Relaxed structures: Fm-3m Ag(110) on Fm-3m Li3Sb(110)

8 cells of Ag(110) on 3 of Li3Sb(110), with [001] along [1-1-2]; the film is strained by −2.1% and −2.1% in the plane and +2.4% along its normal. The learned potential PET-MAD placed the film on the substrate, for up to three pairs of terminations. DFT then relaxed up to 6 Å on each side of the interface, with the rest of the substrate held and the rest of the film rigid, and the same atoms of each slab alone.

The interface (Ag64Li90Sb30), relaxed in r2SCAN+rVV10:
184
Lattice="4.6144 6.5257 0 -9.2287 6.5257 0 0 0 48" pbc="T T F"
Li 0.006 1.407 7.426
Li -4.608 5.12 7.433
Li 0.006 5.12 7.433
Li -4.608 7.933 7.426
Li 0.006 7.933 7.426
Li -4.608 11.645 7.433
Sb -6.916 6.53 7.486
Sb -2.302 6.53 7.486
Sb 2.312 6.53 7.486
Li -2.3 3.261 7.756
Li -6.914 9.786 7.756
Li -2.3 9.786 7.756
Sb -4.613 3.265 9.66
Sb 0.001 3.265 9.66
Sb -4.613 9.79 9.66
Li -6.921 4.956 9.785
Li -2.307 4.956 9.785
Li 2.308 4.956 9.785
Li -4.617 6.526 9.768
Li -0.003 6.526 9.768
Li 4.611 6.526 9.768
Li -6.92 8.098 9.787
Li -2.306 8.098 9.787
Li 2.308 8.098 9.787
Li 0 1.631 12.052
Li -2.307 3.263 12.052
Li 2.307 3.263 12.052
Li -4.614 4.894 12.052
Li 0 4.894 12.052
Sb -6.921 6.526 12.052
Sb -2.307 6.526 12.052
Sb 2.307 6.526 12.052
Li -4.614 8.157 12.052
Li 0 8.157 12.052
Li -2.307 9.789 12.052
Li -4.614 11.42 12.052
Li 0 0 14.359
Li -2.307 1.631 14.359
Sb -4.614 3.263 14.359
Sb 0 3.263 14.359
Li -6.921 4.894 14.359
Li -2.307 4.894 14.359
Li 2.307 4.894 14.359
Li -4.614 6.526 14.359
Li 0 6.526 14.359
Li -6.921 8.157 14.359
Li -2.307 8.157 14.359
Sb -4.614 9.789 14.359
Li 0 1.631 16.666
Li -2.307 3.263 16.666
Li 2.307 3.263 16.666
Li -4.614 4.894 16.666
Li 0 4.894 16.666
Sb -6.921 6.526 16.666
Sb -2.307 6.526 16.666
Sb 2.307 6.526 16.666
Li -4.614 8.157 16.666
Li 0 8.157 16.666
Li -2.307 9.789 16.666
Li -4.614 11.42 16.666
Li 0 0 18.973
Li -2.307 1.631 18.973
Sb -4.614 3.263 18.973
Sb 0 3.263 18.973
Li -6.921 4.894 18.973
Li -2.307 4.894 18.973
Li 2.307 4.894 18.973
Li -4.614 6.526 18.973
Li 0 6.526 18.973
Li -6.921 8.157 18.973
Li -2.307 8.157 18.973
Sb -4.614 9.789 18.973
Li 0 1.631 21.28
Li -2.307 3.263 21.28
Li 2.307 3.263 21.28
Li -4.614 4.894 21.28
Li 0 4.894 21.28
Sb -6.921 6.526 21.28
Sb -2.307 6.526 21.28
Sb 2.307 6.526 21.28
Li -4.614 8.157 21.28
Li 0 8.157 21.28
Li -2.307 9.789 21.28
Li -4.614 11.42 21.28
Li 0 0 23.588
Li -2.307 1.631 23.588
Sb -4.614 3.263 23.588
Sb 0 3.263 23.588
Li -6.921 4.894 23.588
Li -2.307 4.894 23.588
Li 2.307 4.894 23.588
Li -4.614 6.526 23.588
Li 0 6.526 23.588
Li -6.921 8.157 23.588
Li -2.307 8.157 23.588
Sb -4.614 9.789 23.588
Li -0.053 1.669 25.815
Li 0.041 4.852 25.797
Li -4.648 5.017 25.813
Li -4.59 8.034 25.807
Sb -6.989 6.547 25.892
Sb -2.252 6.508 25.888
Li 0.013 8.177 25.862
Li -2.317 9.794 25.885
Li -4.64 11.413 25.86
Li -2.362 3.484 26.024
Sb 2.297 6.527 25.963
Li -6.87 9.574 25.961
Li -0.112 0.189 28.044
Sb -4.693 3.462 28.002
Li 0.043 6.299 27.998
Sb -4.573 9.598 27.985
Sb -0.031 3.274 28.136
Li 2.468 4.742 28.166
Li -2.128 8.185 28.16
Li 2.073 8.267 28.224
Li -2.523 11.392 28.183
Li -4.667 6.547 28.252
Li -2.305 4.902 28.503
Li -6.991 8.197 28.476
Ag -0.997 1.667 30.328
Ag 1.006 4.913 30.316
Ag -3.419 3.229 30.436
Ag -5.684 4.924 30.357
Ag -7.992 6.493 30.378
Ag -1.222 6.615 30.369
Ag -3.54 8.176 30.35
Ag -5.81 9.872 30.425
Ag 3.448 5.773 31.677
Ag 1.174 7.326 31.682
Ag 1.187 2.477 31.838
Ag -1.178 4.106 31.834
Ag -3.443 5.758 31.772
Ag -5.774 7.348 31.779
Ag -1.175 9 31.809
Ag -3.437 10.625 31.804
Ag -1.157 1.652 33.267
Ag -3.468 3.268 33.273
Ag -5.754 4.924 33.288
Ag 1.164 4.926 33.267
Ag -8.108 6.541 33.296
Ag -1.114 6.562 33.296
Ag -3.467 8.18 33.289
Ag -5.752 9.837 33.271
Ag -3.45 5.73 34.742
Ag 3.453 5.732 34.743
Ag -5.771 7.374 34.742
Ag 1.169 7.372 34.744
Ag 1.158 2.47 34.763
Ag -1.149 4.107 34.761
Ag -1.151 8.996 34.763
Ag -3.455 10.634 34.763
Ag -1.149 1.658 36.236
Ag -3.457 3.289 36.236
Ag -5.764 4.92 36.236
Ag 1.158 4.92 36.236
Ag -8.071 6.552 36.236
Ag -1.149 6.552 36.236
Ag -3.457 8.183 36.236
Ag -5.764 9.815 36.236
Ag 1.158 2.471 37.701
Ag -1.15 4.103 37.701
Ag -3.457 5.734 37.701
Ag 3.465 5.734 37.701
Ag -5.764 7.365 37.701
Ag 1.158 7.365 37.701
Ag -1.15 8.997 37.701
Ag -3.457 10.628 37.701
Ag -1.15 1.655 39.218
Ag -3.458 3.286 39.218
Ag -5.765 4.918 39.218
Ag 1.157 4.918 39.218
Ag -8.072 6.549 39.218
Ag -1.151 6.549 39.218
Ag -3.458 8.181 39.218
Ag -5.765 9.812 39.218
Ag 1.154 2.469 40.602
Ag -1.153 4.101 40.602
Ag -3.46 5.732 40.602
Ag 3.462 5.732 40.602
Ag -5.767 7.364 40.602
Ag 1.154 7.364 40.602
Ag -1.153 8.995 40.602
Ag -3.46 10.626 40.602

The strained slab of Fm-3m Ag(110) alone (Ag64), relaxed in r2SCAN+rVV10:
64
Lattice="4.6144 6.5257 0 -9.2287 6.5257 0 0 0 24" pbc="T T F"
Ag -1.15 1.655 6.892
Ag -3.457 3.286 6.892
Ag -5.764 4.918 6.892
Ag 1.158 4.918 6.892
Ag -8.071 6.549 6.892
Ag -1.149 6.549 6.892
Ag -3.457 8.18 6.892
Ag -5.764 9.812 6.892
Ag 1.159 2.471 8.277
Ag -1.148 4.102 8.277
Ag -3.455 5.734 8.277
Ag 3.466 5.734 8.277
Ag -5.762 7.365 8.277
Ag 1.159 7.365 8.277
Ag -1.148 8.996 8.277
Ag -3.455 10.628 8.277
Ag -1.147 1.655 9.793
Ag -3.455 3.287 9.793
Ag -5.762 4.918 9.793
Ag 1.16 4.918 9.793
Ag -8.069 6.55 9.793
Ag -1.147 6.55 9.793
Ag -3.455 8.181 9.793
Ag -5.762 9.812 9.793
Ag 1.16 2.472 11.258
Ag -1.148 4.103 11.258
Ag -3.455 5.734 11.258
Ag 3.467 5.734 11.258
Ag -5.762 7.366 11.258
Ag 1.159 7.366 11.258
Ag -1.148 8.997 11.258
Ag -3.455 10.629 11.258
Ag -1.148 1.656 12.741
Ag -3.455 3.287 12.741
Ag -5.762 4.918 12.741
Ag 1.159 4.918 12.741
Ag -8.069 6.55 12.741
Ag -1.148 6.55 12.741
Ag -3.455 8.181 12.741
Ag -5.762 9.813 12.741
Ag 1.159 2.469 14.206
Ag -1.148 4.101 14.206
Ag -3.455 5.732 14.206
Ag 3.466 5.732 14.206
Ag -5.762 7.363 14.206
Ag 1.159 7.363 14.206
Ag -1.148 8.995 14.206
Ag -3.455 10.626 14.206
Ag -1.149 1.653 15.723
Ag -3.456 3.284 15.723
Ag -5.763 4.916 15.723
Ag 1.158 4.916 15.723
Ag -8.07 6.547 15.723
Ag -1.149 6.547 15.723
Ag -3.456 8.178 15.723
Ag -5.763 9.81 15.723
Ag 1.156 2.467 17.108
Ag -1.151 4.099 17.108
Ag -3.458 5.73 17.108
Ag 3.463 5.73 17.108
Ag -5.766 7.362 17.108
Ag 1.156 7.362 17.108
Ag -1.151 8.993 17.108
Ag -3.458 10.624 17.108
